Relaxed structures from a DFT study of a vacancy of Te beside a vacancy of Te in the same plane in free-standing monolayer 2H-MoTe2

They can include metastable forms and reference structures, such as a clean host or a free molecule. Learned potentials proposed many of the starting structures, and made any amorphous part.

A slab (Mo36Te70, charge +2), relaxed in rev-vdW-DF2:
106
Lattice="21.2289 0 0 -10.6145 18.3848 0 0 0 20" pbc="T T F"
Te 1.88 5.172 7.926
Te 0.034 2.07 8.18
Te -1.732 5.126 8.177
Te 3.473 2.056 8.257
Te 17.741 2.073 8.273
Te 5.336 5.144 8.291
Te 15.926 5.132 8.334
Te -0.022 8.108 8.259
Te -3.565 8.152 8.348
Te 3.583 8.177 8.29
Te -8.874 17.351 8.345
Te 8.869 17.357 8.333
Te 7.058 2.053 8.387
Te 10.618 2.052 8.428
Te 14.178 2.066 8.418
Te 8.862 5.116 8.41
Te 12.391 5.119 8.426
Te 7.099 8.185 8.399
Te 10.625 8.178 8.441
Te 14.158 8.168 8.437
Te -5.316 11.23 8.435
Te -1.783 11.201 8.416
Te 1.768 11.214 8.389
Te 5.323 11.245 8.41
Te 8.857 11.241 8.44
Te -7.085 14.293 8.433
Te -3.552 14.29 8.439
Te -0.005 14.287 8.43
Te 3.548 14.297 8.428
Te 7.09 14.3 8.425
Te 10.615 14.305 8.436
Te -5.343 17.368 8.415
Te -1.781 17.364 8.429
Te 1.776 17.367 8.421
Te 5.34 17.375 8.417
Te 12.385 11.235 8.453
Mo 1.662 3.39 9.892
Mo 0.225 5.872 9.891
Mo -1.62 3.155 10.004
Mo 3.431 6.067 9.988
Mo -0.029 0.083 10.078
Mo 3.43 0.077 10.149
Mo 5.176 3.106 10.101
Mo -3.484 6.06 10.079
Mo 1.74 9.056 10.103
Mo 7.034 0.026 10.213
Mo 10.615 0.007 10.233
Mo 14.184 0.018 10.217
Mo 17.795 0.102 10.157
Mo 8.815 3.082 10.219
Mo 12.404 3.087 10.233
Mo 16.063 3.105 10.157
Mo 7.052 6.131 10.191
Mo 10.619 6.132 10.246
Mo 14.198 6.105 10.231
Mo -1.756 9.06 10.151
Mo -5.28 9.17 10.233
Mo 5.296 9.169 10.191
Mo 8.844 9.192 10.246
Mo -3.543 12.227 10.242
Mo 0.001 12.205 10.214
Mo 3.538 12.222 10.22
Mo 7.082 12.259 10.245
Mo -5.335 15.33 10.241
Mo -1.781 15.314 10.24
Mo 1.776 15.317 10.233
Mo 5.338 15.328 10.232
Mo -8.851 15.357 10.231
Mo 8.848 15.372 10.229
Mo 12.391 9.187 10.26
Mo -7.075 12.258 10.261
Mo 10.614 12.266 10.259
Te 3.231 2.257 11.842
Te 0.031 7.796 11.842
Te 17.942 2.188 11.927
Te 5.142 5.116 11.901
Te 3.464 8.023 11.903
Te 6.948 2.105 11.974
Te 10.604 2.059 12.031
Te 14.256 2.087 11.991
Te -0.036 4.065 11.971
Te 8.803 5.111 12.032
Te 16.059 5.097 11.996
Te -3.473 8.043 11.972
Te 7.046 8.154 12.028
Te -1.752 11.113 11.998
Te 1.759 11.093 11.975
Te 5.29 11.197 12.032
Te -3.55 14.293 12.047
Te 0.003 14.261 12.03
Te 3.547 14.282 12.031
Te 10.611 14.337 12.048
Te -5.404 17.439 11.995
Te -1.802 17.385 12.029
Te 1.793 17.377 12.032
Te 5.398 17.43 11.991
Te -8.922 17.484 11.971
Te 8.907 17.487 11.993
Te 12.411 5.109 12.051
Te 14.183 8.149 12.051
Te 10.611 8.167 12.067
Te -5.293 11.209 12.062
Te 8.84 11.235 12.067
Te 12.385 11.237 12.074
Te -7.092 14.326 12.061
Te 7.092 14.322 12.05

A slab (Mo36Te70, charge +1, net moment 1 μB), relaxed in rev-vdW-DF2:
106
Lattice="21.2289 0 0 -10.6145 18.3848 0 0 0 20" pbc="T T F"
Te -0.044 1.976 7.973
Te -1.861 5.113 7.955
Te 3.496 2.083 8.25
Te 17.739 2.069 8.228
Te 1.704 5.072 8.22
Te 0.015 8.113 8.247
Te 15.904 5.138 8.281
Te 3.546 8.137 8.35
Te -3.573 8.177 8.268
Te -8.858 17.334 8.268
Te 8.865 17.337 8.287
Te 7.051 2.068 8.397
Te 10.612 2.056 8.414
Te 14.171 2.059 8.376
Te 5.281 5.131 8.351
Te 8.828 5.115 8.42
Te 12.367 5.113 8.399
Te 7.058 8.161 8.429
Te 10.598 8.169 8.425
Te 14.134 8.174 8.379
Te -5.319 11.238 8.378
Te -1.766 11.225 8.357
Te 1.778 11.201 8.396
Te 5.305 11.217 8.42
Te 8.835 11.223 8.426
Te 12.371 11.229 8.408
Te -7.081 14.291 8.38
Te -3.54 14.299 8.39
Te 0.009 14.295 8.399
Te 3.548 14.291 8.414
Te 7.073 14.283 8.399
Te 10.607 14.285 8.381
Te -5.315 17.373 8.36
Te -1.768 17.373 8.399
Te 1.781 17.37 8.408
Te 5.33 17.37 8.376
Mo -1.514 3.233 9.815
Mo 1.476 2.98 9.925
Mo -0.236 5.911 9.914
Mo 0.031 0.116 9.978
Mo -3.427 6.091 9.973
Mo 3.457 0.072 10.087
Mo 17.79 0.074 10.097
Mo 5.193 3.102 10.146
Mo 16.039 3.116 10.093
Mo 3.45 6.077 10.099
Mo -1.746 9.089 10.083
Mo 1.746 9.074 10.144
Mo 7.044 0.015 10.187
Mo 10.618 0.01 10.214
Mo 14.197 0.025 10.191
Mo 8.823 3.076 10.22
Mo 12.411 3.079 10.207
Mo 7.03 6.108 10.227
Mo 10.608 6.127 10.233
Mo 14.18 6.126 10.175
Mo -5.29 9.167 10.163
Mo 5.267 9.162 10.227
Mo 8.831 9.184 10.243
Mo 12.385 9.188 10.221
Mo -3.537 12.231 10.184
Mo -0.004 12.22 10.186
Mo 3.536 12.232 10.22
Mo 7.071 12.253 10.233
Mo 10.612 12.262 10.221
Mo 14.148 12.255 10.205
Mo -5.33 15.334 10.185
Mo -1.773 15.319 10.202
Mo 1.779 15.319 10.214
Mo 5.333 15.337 10.208
Mo 8.856 15.344 10.177
Mo -8.86 15.354 10.165
Te 3.24 2.157 11.846
Te 18.051 2.253 11.773
Te -0.052 7.849 11.839
Te 0.115 4.15 11.934
Te 16.091 5.125 11.891
Te -3.459 8.042 11.896
Te -1.764 11.118 11.949
Te -8.916 17.497 11.905
Te 8.946 17.5 11.892
Te 6.975 2.072 11.978
Te 10.625 2.055 12.018
Te 14.281 2.099 11.96
Te 5.168 5.092 11.982
Te 8.819 5.102 12.038
Te 12.427 5.11 12.017
Te 3.455 8.058 11.981
Te 7.042 8.151 12.041
Te 10.619 8.168 12.045
Te 14.189 8.155 12.001
Te 1.742 11.131 11.977
Te -5.292 11.202 11.994
Te 5.289 11.215 12.038
Te 8.844 11.241 12.044
Te 12.389 11.239 12.03
Te -7.099 14.331 11.995
Te -3.554 14.29 11.992
Te -0.004 14.27 12.003
Te 3.553 14.301 12.018
Te 7.1 14.335 12.019
Te 10.619 14.34 12.002
Te -5.405 17.426 11.95
Te -1.795 17.375 12.004
Te 1.805 17.384 12.009
Te 5.417 17.445 11.963

A slab (Mo36Te70), relaxed in rev-vdW-DF2:
106
Lattice="21.2289 0 0 -10.6145 18.3848 0 0 0 20" pbc="T T F"
Te -0.032 2.001 7.955
Te -1.821 5.1 7.956
Te 3.522 2.067 8.24
Te 17.76 2.082 8.213
Te 1.722 5.08 8.185
Te 0.013 8.145 8.239
Te 15.94 5.138 8.293
Te -3.566 8.156 8.259
Te -5.317 11.234 8.346
Te -1.758 11.247 8.317
Te -7.082 14.292 8.346
Te -3.528 14.305 8.347
Te -8.873 17.347 8.26
Te -5.291 17.367 8.317
Te 8.881 17.363 8.293
Te 7.078 2.063 8.361
Te 10.631 2.064 8.399
Te 14.193 2.068 8.363
Te 5.26 5.122 8.387
Te 8.824 5.117 8.421
Te 12.38 5.117 8.392
Te 3.528 8.123 8.387
Te 7.057 8.16 8.423
Te 10.593 8.167 8.419
Te 14.131 8.17 8.36
Te 1.788 11.226 8.361
Te 5.306 11.212 8.42
Te 8.831 11.219 8.419
Te 12.367 11.226 8.389
Te 0.026 14.311 8.367
Te 3.564 14.303 8.399
Te 7.083 14.291 8.391
Te 10.603 14.281 8.36
Te -1.746 17.38 8.368
Te 1.804 17.383 8.386
Te 5.349 17.386 8.363
Mo -1.558 3.185 9.805
Mo 1.537 2.978 9.894
Mo -0.19 5.971 9.894
Mo 0.029 0.185 9.973
Mo -3.364 6.062 9.973
Mo 3.486 0.03 10.052
Mo 17.798 0.094 10.087
Mo 5.247 3.058 10.136
Mo 16.057 3.11 10.087
Mo -1.769 9.132 10.052
Mo 1.734 9.143 10.135
Mo 15.935 9.165 10.134
Mo -3.533 12.244 10.142
Mo -5.316 15.332 10.142
Mo 12.367 15.346 10.134
Mo 7.065 0.013 10.153
Mo 10.637 0.011 10.19
Mo 14.212 0.034 10.177
Mo 8.832 3.063 10.204
Mo 12.431 3.079 10.194
Mo 3.384 6.039 10.152
Mo 7.026 6.118 10.225
Mo 10.616 6.125 10.224
Mo 14.194 6.134 10.163
Mo 5.273 9.154 10.224
Mo 8.827 9.182 10.238
Mo 12.387 9.187 10.204
Mo 0.006 12.24 10.153
Mo 3.531 12.246 10.204
Mo -7.075 12.257 10.172
Mo 7.074 12.26 10.224
Mo 10.612 12.263 10.204
Mo -1.762 15.324 10.164
Mo 1.79 15.334 10.19
Mo 5.344 15.354 10.194
Mo 8.871 15.353 10.163
Te 3.303 2.078 11.818
Te 18.087 2.271 11.783
Te 1.316 4.846 11.825
Te -0.087 7.95 11.818
Te 14.299 2.102 11.949
Te 16.119 5.125 11.881
Te -3.457 8.046 11.866
Te -1.767 11.152 11.914
Te -5.378 17.407 11.915
Te -8.914 17.496 11.866
Te 5.431 17.461 11.949
Te 8.96 17.525 11.881
Te 7.007 2.043 11.972
Te 10.641 2.054 11.997
Te 5.177 5.065 11.978
Te 8.821 5.096 12.022
Te 12.443 5.112 12.003
Te 3.437 8.079 11.977
Te 7.038 8.149 12.045
Te 10.624 8.168 12.032
Te 14.198 8.161 11.984
Te -5.283 11.207 11.955
Te 1.735 11.175 11.972
Te 5.285 11.22 12.022
Te 8.847 11.245 12.032
Te 12.399 11.244 12.004
Te -7.089 14.334 11.956
Te -3.547 14.294 11.952
Te 0.002 14.286 11.971
Te 3.561 14.317 11.997
Te 7.111 14.348 12.003
Te 10.628 14.344 11.984
Te -1.78 17.372 11.971
Te 1.819 17.392 11.988

A slab (Mo36Te70, charge -1, net moment 1 μB), relaxed in rev-vdW-DF2:
106
Lattice="21.2289 0 0 -10.6145 18.3848 0 0 0 20" pbc="T T F"
Te -1.795 5.201 7.947
Te 1.797 5.2 7.947
Te 0 8.163 8.234
Te -0.001 2.131 8.281
Te 3.456 2.06 8.301
Te 17.774 2.061 8.302
Te 5.314 5.125 8.291
Te 15.915 5.125 8.291
Te -3.567 8.168 8.308
Te 3.567 8.169 8.308
Te -8.854 17.356 8.34
Te 8.855 17.357 8.341
Te 7.053 2.045 8.39
Te 10.614 2.046 8.42
Te 14.176 2.045 8.39
Te 8.845 5.109 8.414
Te 12.384 5.109 8.414
Te 7.086 8.173 8.4
Te 10.614 8.171 8.433
Te 14.143 8.173 8.399
Te -5.312 11.242 8.412
Te -1.77 11.239 8.368
Te 1.771 11.239 8.369
Te 5.312 11.243 8.412
Te 8.847 11.235 8.443
Te 12.382 11.235 8.443
Te -7.08 14.298 8.429
Te -3.544 14.304 8.424
Te 0 14.304 8.42
Te 3.545 14.304 8.424
Te 7.08 14.299 8.43
Te 10.614 14.303 8.439
Te -5.334 17.371 8.409
Te -1.776 17.368 8.42
Te 1.776 17.368 8.421
Te 5.335 17.372 8.41
Mo 0.001 5.855 9.807
Mo 1.688 3.439 9.949
Mo -1.688 3.441 9.951
Mo -3.427 6.017 9.982
Mo 3.428 6.019 9.982
Mo 0.001 0.031 10.082
Mo 5.2 3.098 10.115
Mo 16.028 3.097 10.116
Mo -1.768 9.128 10.095
Mo 1.768 9.127 10.095
Mo 3.465 0.045 10.166
Mo 7.048 0.014 10.209
Mo 10.614 0.005 10.226
Mo 14.181 0.015 10.209
Mo 17.766 0.046 10.166
Mo 8.819 3.068 10.213
Mo 12.41 3.068 10.213
Mo 7.027 6.12 10.187
Mo 10.614 6.125 10.232
Mo 14.202 6.12 10.187
Mo 5.3 9.169 10.186
Mo 8.838 9.18 10.24
Mo 12.391 9.179 10.24
Mo 15.928 9.169 10.185
Mo -3.525 12.238 10.213
Mo 0 12.225 10.193
Mo 3.525 12.239 10.213
Mo -7.069 12.256 10.242
Mo 7.07 12.256 10.242
Mo -5.319 15.332 10.23
Mo -1.774 15.322 10.229
Mo 1.774 15.322 10.229
Mo 5.319 15.332 10.23
Mo -8.841 15.36 10.221
Mo 8.842 15.361 10.222
Mo 10.614 12.256 10.251
Te -0.001 7.81 11.74
Te 3.256 2.227 11.847
Te 17.972 2.229 11.848
Te 5.123 5.096 11.929
Te 16.107 5.096 11.929
Te -3.457 8.014 11.879
Te 3.457 8.015 11.881
Te 6.962 2.091 11.972
Te 10.614 2.059 12.018
Te 14.266 2.091 11.973
Te 0.001 4.104 11.966
Te 8.796 5.106 12.015
Te 12.433 5.106 12.014
Te 7.034 8.142 12.019
Te 14.195 8.142 12.02
Te 10.614 8.158 12.049
Te -1.75 11.123 11.972
Te 1.75 11.123 11.972
Te -5.277 11.196 12.022
Te 5.277 11.196 12.023
Te -7.085 14.321 12.04
Te -3.541 14.287 12.028
Te 0 14.265 12.019
Te 3.542 14.287 12.028
Te 7.086 14.322 12.04
Te 10.615 14.337 12.029
Te -5.375 17.424 12
Te -1.792 17.381 12.024
Te 1.792 17.381 12.024
Te 5.376 17.424 11.999
Te -8.906 17.474 11.991
Te 8.907 17.476 11.992
Te 8.836 11.229 12.053
Te 12.394 11.229 12.052

A slab (Mo36Te70, charge -2, net moment 2 μB), relaxed in rev-vdW-DF2:
106
Lattice="21.2289 0 0 -10.6145 18.3848 0 0 0 20" pbc="T T F"
Te -1.763 5.207 7.945
Te 1.845 5.174 7.987
Te -0.067 2.103 8.286
Te 3.464 2.067 8.302
Te 17.745 2.061 8.309
Te 5.352 5.11 8.274
Te 15.906 5.114 8.286
Te 0.014 8.14 8.27
Te -3.561 8.16 8.322
Te 3.575 8.209 8.273
Te 8.837 17.349 8.335
Te -8.848 17.358 8.327
Te 7.06 2.04 8.385
Te 10.613 2.039 8.418
Te 14.159 2.035 8.381
Te 8.861 5.106 8.406
Te 12.387 5.106 8.411
Te 7.09 8.179 8.401
Te 10.618 8.173 8.434
Te 14.146 8.177 8.397
Te -5.309 11.244 8.418
Te -1.77 11.232 8.37
Te 1.767 11.238 8.379
Te 8.849 11.244 8.444
Te 12.386 11.241 8.449
Te 5.314 11.252 8.42
Te -7.077 14.302 8.432
Te -3.543 14.303 8.43
Te -0.002 14.3 8.426
Te 3.54 14.305 8.426
Te 7.075 14.301 8.433
Te 10.614 14.311 8.445
Te -5.331 17.376 8.414
Te -1.775 17.362 8.42
Te 1.769 17.361 8.422
Te 5.325 17.371 8.414
Mo 0.038 5.806 9.83
Mo 1.604 3.372 9.937
Mo -1.762 3.469 9.974
Mo -3.426 5.98 9.968
Mo 3.502 6.102 9.957
Mo -0.004 0.007 10.068
Mo 5.228 3.095 10.116
Mo 15.989 3.085 10.116
Mo -1.766 9.135 10.108
Mo 1.789 9.129 10.106
Mo 3.462 0.047 10.163
Mo 7.06 0.015 10.209
Mo 10.611 -0.001 10.227
Mo 14.167 0.014 10.21
Mo 17.756 0.039 10.166
Mo 8.825 3.066 10.209
Mo 12.405 3.061 10.21
Mo 7.052 6.116 10.177
Mo 10.621 6.123 10.229
Mo 14.201 6.122 10.18
Mo 5.29 9.171 10.183
Mo 8.842 9.189 10.238
Mo 12.394 9.181 10.24
Mo 15.926 9.169 10.186
Mo -3.519 12.237 10.218
Mo -0.007 12.225 10.201
Mo 3.523 12.247 10.218
Mo -7.066 12.261 10.246
Mo 7.074 12.262 10.246
Mo -5.316 15.334 10.232
Mo -1.773 15.323 10.233
Mo 1.772 15.32 10.234
Mo 5.31 15.331 10.233
Mo -8.838 15.371 10.22
Mo 8.834 15.364 10.223
Mo 10.615 12.261 10.253
Te 0.006 7.8 11.738
Te 3.25 2.235 11.823
Te 17.926 2.225 11.864
Te 5.146 5.111 11.909
Te 16.102 5.087 11.927
Te -3.457 7.987 11.869
Te 3.463 8.027 11.906
Te 6.974 2.088 11.974
Te 10.612 2.057 12.016
Te 14.246 2.083 11.979
Te -0.032 4.07 11.976
Te 8.807 5.105 12.012
Te 12.439 5.104 12.009
Te 7.036 8.142 12.006
Te 14.197 8.14 12.017
Te 10.616 8.158 12.045
Te -1.75 11.123 11.985
Te 1.748 11.127 11.975
Te -5.274 11.194 12.024
Te 5.279 11.196 12.019
Te -7.086 14.329 12.041
Te -3.542 14.287 12.03
Te -0.002 14.265 12.023
Te 3.539 14.288 12.036
Te 7.082 14.327 12.043
Te 10.616 14.346 12.026
Te -5.375 17.431 11.994
Te -1.791 17.38 12.03
Te 1.786 17.378 12.028
Te 5.367 17.424 11.997
Te -8.906 17.486 11.991
Te 8.903 17.482 11.99
Te 8.839 11.233 12.055
Te 12.396 11.231 12.052
